Relaxed structures: Pm-3m FeRh(110) on Fm-3m Au(110)

1 cell of FeRh(110) on 1 of Au(110), with [001] along [1-10]; the film is strained by −2.6% and −2.6% in the plane and +2.8% along its normal. The learned potential PET-MAD placed the film on the substrate, for up to three pairs of terminations. DFT then relaxed up to 6 Å on each side of the interface, with the rest of the substrate held and the rest of the film rigid, and the same atoms of each slab alone.

The interface (8 Au, 6 Fe and 6 Rh atoms), relaxed in r2SCAN+rVV10:
20
Lattice="2.9074 0 0 0 4.1116 0 0 0 38.4" pbc="T T F"
Au 1.46 2.052 7.649
Au 0.004 4.108 8.907
Au 1.458 2.054 10.491
Au 0.002 0.001 11.905
Au 1.45 2.07 13.367
Au 2.897 0.027 14.812
Au 1.438 2.091 16.299
Au 2.889 0.03 17.658
Fe 1.435 0.232 19.788
Rh 2.889 2.268 19.847
Rh 2.889 0.222 21.942
Fe 1.435 2.279 21.909
Fe 1.435 0.228 24.089
Rh 2.888 2.284 24.081
Rh 2.888 0.235 26.229
Fe 1.435 2.291 26.229
Fe 1.435 0.235 28.399
Rh 2.888 2.291 28.399
Rh 2.888 0.235 30.57
Fe 1.435 2.291 30.57

The strained slab of Pm-3m FeRh(110) alone (6 Fe and 6 Rh atoms), relaxed in r2SCAN+rVV10:
12
Lattice="2.9074 0 0 0 4.1116 0 0 0 24" pbc="T T F"
Fe 1.428 0.356 6.556
Rh 2.881 2.412 6.758
Rh 2.881 0.355 8.786
Fe 1.427 2.411 8.778
Fe 1.427 0.354 10.94
Rh 2.881 2.409 10.938
Rh 2.881 0.352 13.085
Fe 1.427 2.408 13.085
Fe 1.427 0.352 15.255
Rh 2.881 2.408 15.255
Rh 2.881 0.352 17.425
Fe 1.427 2.408 17.425
